Relaxed crystal structures

BaPtCuAl5 (Imm2), relaxed in r2SCAN:
{"group": "Imm2", "cell": {"a": 4.165, "b": 7.263, "c": 10.213}, "sites": [["Ba", "2a", 0, 0, 0], ["Pt", "2b", 0, 0.5, 0.2253], ["Cu", "2b", 0, 0.5, 0.7613], ["Al", "2b", 0, 0.5, 0.99], ["Al", "4d", 0, 0.1865, 0.338], ["Al", "4d", 0, 0.1877, 0.659]]}

BaPtSn (Pnma), relaxed in r2SCAN:
{"group": "Pnma", "cell": {"a": 8.047, "b": 4.943, "c": 7.962}, "sites": [["Ba", "4c", 0.0298, 0.25, 0.6667], ["Pt", "4c", 0.3111, 0.25, 0.3849], ["Sn", "4c", 0.1507, 0.25, 0.0741]]}

Ba2Pt2In (C2/c), relaxed in r2SCAN:
{"group": "C2/c", "cell": {"a": 10.585, "b": 6.315, "c": 8.481, "beta": 102.9}, "sites": [["Ba", "8f", 0.1462, 0.1418, 0.1441], ["Pt", "8f", 0.1381, 0.3627, 0.5014], ["In", "4e", 0, 0.6237, 0.25]]}

Ba2AcPt (P4/nmm), relaxed in r2SCAN:
{"group": "P4/nmm", "origin": 2, "cell": {"a": 4.389, "c": 20.045}, "sites": [["Ba", "2c", 0.25, 0.25, 0.0877], ["Ba", "2c", 0.25, 0.25, 0.7351], ["Ac", "2c", 0.25, 0.25, 0.4284], ["Pt", "2c", 0.25, 0.25, 0.5804]]}

BaPtAl6 (P4/mmm), relaxed in r2SCAN:
{"group": "P4/mmm", "cell": {"a": 4.409, "c": 8.521}, "sites": [["Ba", "1a", 0, 0, 0], ["Pt", "1b", 0, 0, 0.5], ["Al", "2h", 0.5, 0.5, 0.156], ["Al", "4i", 0, 0.5, 0.3398]]}

Ba3Pt2Zn2As4 (P-3m1), relaxed in r2SCAN:
{"group": "P-3m1", "cell": {"a": 4.311, "c": 17.246}, "sites": [["Ba", "1a", 0, 0, 0], ["Ba", "2c", 0, 0, 0.2803], ["Pt", "2d", "1/3", "2/3", 0.1398], ["Zn", "2d", "1/3", "2/3", 0.5548], ["As", "2d", "1/3", "2/3", 0.4054], ["As", "2d", "1/3", "2/3", 0.8591]]}

Ba3Pt2Zn2As4 (C2/m), relaxed in r2SCAN:
{"group": "I2/m", "cell": {"a": 15.719, "b": 4.599, "c": 7.572, "beta": 100.28}, "sites": [["Ba", "2a", 0, 0, 0], ["Ba", "4i", 0.1432, 0, 0.566], ["Pt", "4i", 0.3631, 0, 0.605], ["Zn", "4i", 0.3279, 0, 0.2724], ["As", "4i", 0.2043, 0, 0.0225], ["As", "4i", 0.5047, 0, 0.832]]}

BaPtAl6 (Imm2), relaxed in r2SCAN:
{"group": "Imm2", "cell": {"a": 4.255, "b": 7.4, "c": 10.261}, "sites": [["Ba", "2a", 0, 0, 0], ["Pt", "2b", 0, 0.5, 0.2292], ["Al", "2b", 0, 0.5, 0.7494], ["Al", "2b", 0, 0.5, 0.995], ["Al", "4d", 0, 0.1951, 0.3483], ["Al", "4d", 0, 0.1764, 0.6512]]}

Ba2AcPt (Pnma), relaxed in r2SCAN:
{"group": "Pnma", "cell": {"a": 8.092, "b": 11.262, "c": 7.355}, "sites": [["Ba", "8d", 0.1722, 0.0758, 0.3181], ["Ac", "4c", 0.0566, 0.25, 0.8242], ["Pt", "4c", 0.8744, 0.25, 0.4759]]}
